Relaxed crystal structures

Cu2In2Se3S (C2), relaxed in r2SCAN:
{"group": "C2", "cell": {"a": 12.869, "b": 5.729, "c": 5.733, "beta": 116.43}, "sites": [["Cu", "4c", 0.1181, 0, 0.853], ["In", "4c", 0.1236, 0.4795, 0.3774], ["Se", "2a", 0, 0.7665, 0], ["Se", "4c", 0.2506, 0.2357, 0.218], ["S", "2b", 0, 0.2136, 0.5]]}

CuIn2Se3I (Cm), relaxed in r2SCAN:
{"group": "Cm", "cell": {"a": 13.905, "b": 4.128, "c": 7.18, "beta": 99.79}, "sites": [["Cu", "2a", 0, 0, 0], ["In", "2a", 0.2673, 0, 0.7372], ["In", "2a", 0.5107, 0, 0.4912], ["Se", "2a", 0.4563, 0, 0.8276], ["Se", "2a", 0.7045, 0, 0.5247], ["Se", "2a", 0.9413, 0, 0.2947], ["I", "2a", 0.1941, 0, 0.0681]]}
